Relaxed structures from a DFT study of Bi on As's site at the Ga core of the 90° Shockley partial in GaAs (F-43m)

They can include metastable forms and reference structures, such as a clean host or a free molecule. Learned potentials proposed many of the starting structures, and made any amorphous part.

The defect in the dipole's cell (As287BiGa288), relaxed in r2SCAN:
576
Lattice="19.6274 -19.6999 0.0151 21.968 19.6999 -0.0305 0 0 16.0337" pbc="T T T"
As 20.428 -16.825 0.011
Ga 22.719 -15.995 0.01
As 15.681 -13.536 0.012
As 22.622 -13.538 0.007
Ga 18.002 -12.711 0.012
As 10.98 -10.259 0.023
As 17.971 -10.251 0.009
Ga 13.326 -9.447 0.017
Ga 20.291 -9.434 0.006
As 20.329 -6.974 0.006
As 27.201 -6.99 -0.001
Ga 22.645 -6.15 0.002
Ga 29.504 -6.202 0.018
Ga 8.593 -6.122 0.023
As 8.438 -3.663 0.045
As 15.888 -3.685 0.024
As 22.773 -3.69 0.001
As 29.563 -3.744 0.012
Ga 3.798 -2.863 0.016
Ga 18.233 -2.867 0.019
Ga 25.09 -2.861 -0.007
As 18.548 -0.418 -0.002
Ga 1.098 0.416 0.023
As 35.444 2.826 0.004
As 21.148 2.874 -0.005
Ga 23.476 3.71 -0.006
Ga 37.757 3.708 -0.011
Ga 16.644 3.753 -0.002
As 30.601 6.103 0.032
As 16.711 6.188 0.004
As 23.582 6.164 -0.002
Ga 19.004 6.992 -0.003
Ga 25.911 6.977 0.003
Ga 32.938 6.955 0.002
As 12.132 9.409 -0.015
As 19.022 9.438 0.002
As 25.943 9.437 0
Ga 14.427 10.203 0.025
Ga 21.318 10.265 -0.006
Ga 28.268 10.26 0.012
As 21.277 12.719 -0.009
As 28.241 12.724 -0.004
Ga 16.685 13.462 -0.01
Ga 23.579 13.544 -0.011
As 23.463 15.999 -0.021
Ga 18.844 16.798 -0.02
Ga 10.698 -2.712 0.05
As 3.437 -0.413 0.08
Ga 7.88 0.43 0.073
Ga 30.586 3.619 0.086
As 14.402 12.642 0.067
Ga 31.871 -3.017 0.215
Ga 13.892 0.62 0.267
As 32.428 -0.627 0.724
Ga 11.644 0.622 1.309
As 34.721 -0.617 1.742
Ga 12.174 -6.054 1.945
As 12.233 -3.568 1.889
As 28.793 -0.474 1.949
Ga 24.335 0.429 1.932
As 10.974 2.943 1.897
Ga 8.702 7.011 1.943
As 16.981 -16.818 2.013
Ga 19.285 -15.985 2.017
As 19.17 -13.533 2.013
As 26.042 -13.499 1.99
Ga 14.477 -12.758 2.024
Ga 21.476 -12.714 2.01
As 14.476 -10.282 2.024
As 21.441 -10.259 2.007
As 28.305 -10.258 1.987
Ga 30.614 -9.51 1.999
Ga 9.817 -9.391 2.03
Ga 16.806 -9.435 2.017
Ga 23.742 -9.432 2.006
As 30.605 -7.082 2.006
As 16.846 -6.966 2.021
As 23.771 -6.98 2.005
As 9.825 -6.899 2.021
Ga 19.185 -6.153 2.014
Ga 26.075 -6.173 2
As 4.992 -3.672 2.038
As 19.336 -3.693 2.03
As 26.171 -3.716 1.997
Ga 35.103 -3.037 2.007
Ga 21.665 -2.856 2.008
Ga 28.473 -2.932 2.013
Ga 14.688 -2.8 1.979
As 21.983 -0.407 1.984
Ga 17.508 0.413 2.027
Ga 39.267 0.43 1.972
As 4.232 2.875 2.001
As 17.719 2.871 2.002
As 24.641 2.875 1.987
Ga 34.155 3.573 2.01
Ga 20.022 3.7 2.001
Ga 27.011 3.672 1.998
Ga 6.483 3.763 1.966
Ga 13.217 3.827 1.967
As 27.089 6.141 2.001
As 34.102 6.071 1.997
As 13.271 6.244 2
As 20.128 6.154 2.002
Ga 29.436 6.945 2.042
Ga 15.576 6.986 2.009
Ga 22.434 6.987 2.002
As 15.58 9.421 2.025
As 22.468 9.445 2.001
As 29.461 9.432 2.016
Ga 17.869 10.24 2.007
Ga 24.782 10.271 2.002
As 17.828 12.687 2.007
As 24.754 12.731 1.997
Ga 20.112 13.523 1.996
Ga 27.071 13.568 2.004
As 19.998 15.976 1.984
Ga 22.276 16.816 1.982
As 21.951 19.272 1.987
Ga 32.889 -6.305 2.114
Ga 7.3 -2.791 2.083
As 15.215 -0.393 2.058
Ga 4.633 0.426 2.071
As 31.709 2.772 2.139
As 32.853 -3.873 2.238
As 7.01 -0.334 2.21
Ga 31.036 0.398 2.454
As 11.755 -0.358 3.636
Ga 11.196 -2.75 3.938
As 38.07 -0.432 3.915
Ga 27.65 0.408 3.904
Ga 35.689 0.414 3.88
Ga 9.857 3.806 3.923
As 9.844 6.237 3.94
As 20.436 -16.824 4.019
Ga 22.728 -15.994 4.023
As 15.681 -13.551 4.021
As 22.617 -13.543 4.015
Ga 18.002 -12.72 4.016
Ga 24.907 -12.719 4.009
As 10.983 -10.261 4.028
As 17.976 -10.261 4.015
As 24.865 -10.273 4.007
Ga 27.16 -9.477 3.995
Ga 13.308 -9.389 4.008
Ga 20.294 -9.442 4.012
As 20.333 -6.985 4.012
As 27.159 -7.043 4.004
As 13.326 -6.9 3.984
Ga 29.468 -6.335 4.01
Ga 22.646 -6.153 4.008
Ga 15.683 -6.108 4.02
Ga 8.669 -5.994 4.03
As 29.463 -3.919 4
As 36.231 -3.77 4.031
As 22.775 -3.698 4.007
As 15.784 -3.641 4.028
As 8.691 -3.487 4.032
Ga 3.762 -2.877 4.028
Ga 25.086 -2.874 4.001
Ga 18.169 -2.847 4.017
As 3.43 -0.421 4.023
As 25.353 -0.42 3.973
Ga 1.117 0.422 3.998
Ga 14.055 0.399 4.045
Ga 20.879 0.422 4.02
As 28.152 2.831 4.025
As 14.286 2.872 3.954
As 21.158 2.874 4.001
As 35.415 2.856 3.997
As 7.572 3.002 3.988
Ga 16.581 3.684 4
Ga 23.489 3.705 3.995
Ga 37.755 3.693 3.981
As 16.681 6.139 4.011
As 23.597 6.166 4
Ga 32.942 6.946 4.009
Ga 12.135 7.018 4.001
Ga 18.979 6.961 4.005
Ga 25.926 6.99 4.002
As 12.127 9.445 4.008
As 19.008 9.413 4.007
As 25.968 9.46 4.002
Ga 14.436 10.193 4.037
Ga 21.305 10.249 4.005
Ga 28.3 10.304 4.011
As 21.266 12.704 4.001
As 28.303 12.788 4.001
Ga 16.685 13.48 4.019
Ga 23.566 13.531 3.998
As 23.438 15.984 3.992
Ga 18.844 16.817 3.98
As 18.53 -0.404 4.072
Ga 30.571 3.614 4.133
As 30.597 6.1 4.074
As 14.419 12.622 4.078
Ga 31.671 -3.044 4.242
Ga 8.062 0.61 4.289
As 31.157 -0.639 4.77
Ga 10.303 0.603 5.324
As 28.855 -0.622 5.762
As 34.775 -0.481 5.928
Ga 39.245 0.416 5.93
As 10.939 2.926 5.903
As 16.96 -16.83 6.018
Ga 19.271 -15.998 6.022
As 19.162 -13.542 6.023
As 26.042 -13.502 6.024
Ga 14.511 -12.704 6.02
Ga 21.47 -12.724 6.021
As 21.434 -10.269 6.018
As 28.306 -10.255 5.999
As 14.488 -10.236 6.007
Ga 30.608 -9.484 6.029
Ga 9.818 -9.389 6.031
Ga 16.819 -9.423 6.016
Ga 23.735 -9.444 6.011
As 30.602 -7.054 6.038
As 16.857 -6.963 6.01
As 23.759 -6.994 6.013
As 9.828 -6.898 6.029
Ga 19.192 -6.151 6.013
Ga 26.063 -6.204 6.011
Ga 12.177 -6.053 6.008
As 26.137 -3.757 6.011
As 4.989 -3.697 6.016
As 19.324 -3.696 6.007
As 12.235 -3.565 6.009
Ga 28.433 -3.026 5.986
Ga 21.66 -2.862 6.008
Ga 35.076 -2.945 6.018
Ga 7.297 -2.81 6.013
As 21.994 -0.415 6.016
Ga 24.311 0.44 5.997
As 4.232 2.878 6.013
As 17.699 2.866 6.009
As 24.623 2.885 6.008
Ga 13.231 3.715 5.967
Ga 20.016 3.688 6.002
Ga 26.978 3.701 6.002
Ga 34.235 3.691 6.039
Ga 6.497 3.757 6.018
As 20.123 6.147 6.008
As 13.255 6.164 5.989
As 27.078 6.162 6.014
As 34.156 6.153 6.012
Ga 8.705 7.008 5.959
Ga 15.553 6.958 6.016
Ga 22.434 6.977 6.004
Ga 29.422 6.976 6.05
As 15.572 9.4 6.037
As 22.467 9.435 6.006
As 29.457 9.453 6.023
Ga 17.865 10.219 6.011
Ga 24.782 10.258 6.005
As 17.835 12.665 6.01
As 24.747 12.716 6
Ga 20.111 13.527 6.002
Ga 27.061 13.549 5.998
As 19.993 15.985 5.99
Ga 22.272 16.825 5.992
As 21.967 19.284 5.967
Ga 32.897 -6.292 6.092
Ga 14.648 -2.778 6.056
As 6.743 -0.4 6.096
Ga 4.464 0.415 6.056
Ga 17.331 0.421 6.068
As 32.866 -3.858 6.173
As 14.938 -0.328 6.193
As 31.909 2.825 6.153
Ga 32.55 0.443 6.461
As 10.195 -0.381 7.633
Ga 10.813 -2.771 7.892
As 25.514 -0.419 7.936
Ga 27.904 0.42 7.896
Ga 35.927 0.39 7.884
Ga 9.867 3.784 7.915
As 20.429 -16.825 8.028
Ga 22.721 -15.996 8.027
As 15.684 -13.539 8.024
As 22.623 -13.539 8.025
Ga 18.004 -12.711 8.028
Ga 24.906 -12.68 8.017
As 10.982 -10.25 8.039
As 17.973 -10.251 8.024
As 24.879 -10.236 8.017
Ga 13.317 -9.417 8.015
Ga 20.293 -9.435 8.021
Ga 27.182 -9.438 8.005
As 20.329 -6.976 8.02
As 27.202 -6.99 8.017
As 13.357 -6.943 7.992
Ga 22.646 -6.151 8.018
Ga 29.505 -6.202 8.035
Ga 8.593 -6.11 8.033
Ga 15.707 -6.139 8.018
As 36.222 -3.797 8.006
As 8.497 -3.654 8.032
As 15.839 -3.682 8.012
As 22.778 -3.691 8.011
As 29.564 -3.744 8.03
Ga 3.791 -2.865 8.026
Ga 18.2 -2.866 8.016
Ga 25.094 -2.861 8.007
As 18.541 -0.422 8.014
As 38.221 -0.439 7.967
Ga 1.099 0.416 8.039
Ga 20.86 0.424 7.999
As 35.445 2.825 8.021
As 7.628 2.882 7.998
As 21.145 2.873 8.011
As 28.188 2.859 7.982
As 14.364 3.008 8.003
Ga 23.474 3.71 8.009
Ga 37.758 3.706 8.004
Ga 16.646 3.754 8.013
As 30.603 6.108 8.048
As 9.837 6.215 7.956
As 16.711 6.188 8.02
As 23.583 6.164 8.014
Ga 12.137 6.981 7.99
Ga 19.004 6.992 8.013
Ga 25.912 6.979 8.019
Ga 32.94 6.961 8.017
As 12.131 9.411 8.002
As 19.021 9.438 8.018
As 25.946 9.439 8.016
Ga 14.427 10.204 8.041
Ga 21.317 10.264 8.01
Ga 28.272 10.264 8.028
As 21.276 12.719 8.007
As 28.244 12.728 8.011
Ga 16.684 13.462 8.007
Ga 23.577 13.543 8.005
As 23.458 15.998 7.993
Ga 18.842 16.797 7.998
As 3.438 -0.414 8.095
Ga 7.904 0.4 8.074
Ga 30.588 3.623 8.102
As 14.401 12.643 8.085
Ga 31.873 -3.017 8.232
Ga 13.89 0.626 8.275
As 32.428 -0.628 8.741
Ga 11.642 0.642 9.298
As 12.243 -3.564 9.823
As 34.721 -0.617 9.76
Ga 24.335 0.429 9.946
As 10.97 2.955 9.898
As 16.981 -16.818 10.029
Ga 19.286 -15.985 10.033
As 19.171 -13.533 10.029
As 26.045 -13.506 10.005
Ga 14.477 -12.757 10.028
Ga 21.476 -12.714 10.026
As 14.476 -10.281 10.015
As 21.441 -10.259 10.024
As 28.305 -10.259 10.005
Ga 30.614 -9.51 10.017
Ga 9.818 -9.389 10.048
Ga 16.806 -9.435 10.029
Ga 23.742 -9.432 10.023
As 30.604 -7.083 10.024
As 16.846 -6.966 10.034
As 23.771 -6.98 10.021
As 9.827 -6.896 10.032
Ga 19.185 -6.153 10.026
Ga 26.075 -6.174 10.017
Ga 12.176 -6.05 9.961
As 4.996 -3.672 10.036
As 19.335 -3.693 10.019
As 26.171 -3.716 10.014
Ga 35.103 -3.036 10.025
Ga 21.664 -2.855 10.01
Ga 28.473 -2.932 10.029
Ga 14.693 -2.799 9.993
As 28.793 -0.474 9.965
As 21.984 -0.407 9.996
Ga 17.508 0.414 10.044
Ga 39.268 0.43 9.989
As 4.235 2.873 10.016
As 17.719 2.871 10.018
As 24.641 2.876 10.002
Ga 34.155 3.573 10.025
Ga 20.022 3.7 10.019
Ga 27.012 3.673 10.014
Ga 6.49 3.753 9.976
Ga 13.217 3.828 9.981
As 27.09 6.142 10.017
As 34.102 6.072 10.011
As 13.271 6.245 10.016
As 20.128 6.155 10.018
Ga 8.702 7.01 9.961
Ga 15.575 6.987 10.025
Ga 22.435 6.988 10.018
As 15.58 9.422 10.041
As 22.469 9.445 10.017
As 29.463 9.434 10.032
Ga 17.869 10.241 10.024
Ga 24.783 10.271 10.018
As 17.829 12.688 10.023
As 24.755 12.731 10.012
Ga 20.113 13.523 10.013
Ga 27.072 13.568 10.018
As 19.998 15.976 10.001
Ga 22.276 16.816 9.998
As 21.952 19.272 10.003
Ga 32.889 -6.305 10.132
Ga 7.306 -2.794 10.066
As 15.214 -0.392 10.066
Ga 4.64 0.425 10.081
Ga 29.437 6.946 10.058
As 7.02 -0.338 10.216
As 31.709 2.772 10.155
As 32.853 -3.873 10.257
Ga 31.035 0.397 10.47
As 11.741 -0.32 11.616
Ga 11.098 -2.692 11.787
As 38.071 -0.431 11.931
Ga 27.649 0.407 11.919
Ga 35.69 0.414 11.897
Ga 9.858 3.799 11.938
As 20.437 -16.824 12.035
Ga 22.728 -15.994 12.037
As 15.678 -13.547 12.032
As 22.617 -13.544 12.031
Ga 18 -12.719 12.031
Ga 24.908 -12.72 12.022
As 10.982 -10.268 12.043
As 17.973 -10.26 12.03
As 24.864 -10.274 12.024
Ga 27.16 -9.478 12.014
Ga 13.316 -9.415 12.007
Ga 20.292 -9.44 12.028
As 20.332 -6.983 12.026
As 27.158 -7.045 12.022
As 13.338 -6.938 11.982
Ga 29.467 -6.335 12.028
Ga 22.644 -6.152 12.023
Ga 15.689 -6.112 12.04
Ga 8.67 -6.003 12.041
As 29.461 -3.919 12.017
As 36.232 -3.769 12.049
As 22.769 -3.697 12.018
As 15.833 -3.642 12.022
As 8.653 -3.49 12.023
Ga 3.772 -2.876 12.036
Ga 25.081 -2.874 12.014
Ga 18.202 -2.848 12.015
As 3.436 -0.421 12.034
As 25.351 -0.421 11.989
Ga 1.12 0.421 12.012
Ga 20.885 0.424 12.034
As 28.15 2.829 12.041
As 14.284 2.871 11.969
As 21.162 2.876 12.017
As 35.415 2.856 12.013
As 7.572 2.997 12.005
Ga 16.58 3.686 12.015
Ga 23.491 3.706 12.01
Ga 37.754 3.697 11.995
As 16.68 6.14 12.026
As 9.845 6.231 11.957
As 23.597 6.167 12.016
Ga 32.941 6.941 12.024
Ga 12.135 7.016 12.018
Ga 18.98 6.962 12.021
Ga 25.926 6.989 12.018
As 12.127 9.443 12.026
As 19.009 9.414 12.023
As 25.967 9.459 12.017
Ga 21.306 10.251 12.021
Ga 28.297 10.301 12.027
As 21.268 12.706 12.017
As 28.301 12.786 12.017
Ga 16.685 13.48 12.036
Ga 23.568 13.532 12.014
As 23.446 15.986 12.005
Ga 18.846 16.817 11.998
As 18.541 -0.401 12.084
Ga 14.057 0.393 12.053
Ga 30.57 3.611 12.149
As 30.595 6.096 12.09
Ga 14.436 10.192 12.054
As 14.42 12.621 12.095
Ga 31.669 -3.044 12.26
Ga 8.055 0.605 12.308
As 31.156 -0.64 12.787
Ga 10.295 0.596 13.342
As 28.853 -0.622 13.778
As 34.775 -0.481 13.945
Ga 39.246 0.418 13.946
As 10.937 2.919 13.922
As 16.958 -16.827 14.034
Ga 19.27 -15.997 14.038
As 19.16 -13.542 14.039
As 26.042 -13.5 14.04
Ga 14.511 -12.707 14.037
Ga 21.469 -12.723 14.037
As 21.432 -10.267 14.035
As 28.307 -10.26 14.017
As 14.486 -10.242 14.024
Ga 30.608 -9.485 14.046
Ga 9.798 -9.421 14.047
Ga 16.817 -9.428 14.033
Ga 23.733 -9.443 14.026
As 16.862 -6.967 14.027
As 23.757 -6.993 14.029
As 9.802 -6.942 14.046
Ga 12.173 -6.214 14.03
Ga 26.061 -6.203 14.027
Ga 19.195 -6.149 14.03
As 26.131 -3.756 14.027
As 4.988 -3.697 14.032
As 19.331 -3.694 14.025
Bi 12.239 -3.532 14.042
Ga 28.428 -3.026 14.002
Ga 21.663 -2.862 14.025
Ga 35.076 -2.945 14.035
Ga 7.29 -2.798 14.033
As 21.994 -0.415 14.033
Ga 24.31 0.439 14.013
As 4.229 2.879 14.03
As 17.713 2.888 14.024
As 24.621 2.883 14.024
Ga 13.23 3.71 13.984
Ga 20.027 3.7 14.019
Ga 26.975 3.696 14.018
Ga 6.492 3.761 14.032
As 13.255 6.16 14.006
As 20.128 6.155 14.024
As 27.072 6.154 14.031
As 34.155 6.151 14.029
Ga 8.708 7.001 13.978
Ga 15.553 6.957 14.033
Ga 22.438 6.981 14.021
As 22.469 9.438 14.023
As 29.441 9.433 14.04
Ga 17.866 10.219 14.028
Ga 24.783 10.26 14.022
As 17.836 12.665 14.027
As 24.748 12.718 14.017
Ga 20.112 13.528 14.019
Ga 27.063 13.549 14.015
As 19.999 15.986 14.006
Ga 22.279 16.825 14.007
As 21.969 19.285 13.982
As 30.602 -7.055 14.055
Ga 32.897 -6.293 14.109
Ga 14.835 -2.719 14.076
As 6.739 -0.39 14.122
Ga 4.458 0.415 14.073
Ga 17.362 0.452 14.081
Ga 34.234 3.69 14.055
Ga 29.413 6.962 14.067
As 15.572 9.399 14.054
As 32.865 -3.859 14.189
As 14.984 -0.281 14.205
As 31.908 2.824 14.169
Ga 32.55 0.442 14.477
As 10.16 -0.343 15.685
Ga 27.902 0.418 15.914
Ga 35.928 0.39 15.9
Ga 9.871 3.771 15.942
Ga 24.904 -12.678 16.032
As 24.877 -10.235 16.032
Ga 27.182 -9.438 16.021
As 13.37 -6.987 16.033
Ga 15.712 -6.144 16.032
As 36.224 -3.796 16.021
As 25.512 -0.42 15.954
As 38.222 -0.438 15.983
Ga 20.865 0.425 16.018
As 7.618 2.9 16.02
As 28.187 2.857 16
As 14.361 3.004 16.022
As 9.839 6.205 15.977
Ga 12.137 6.979 16.007
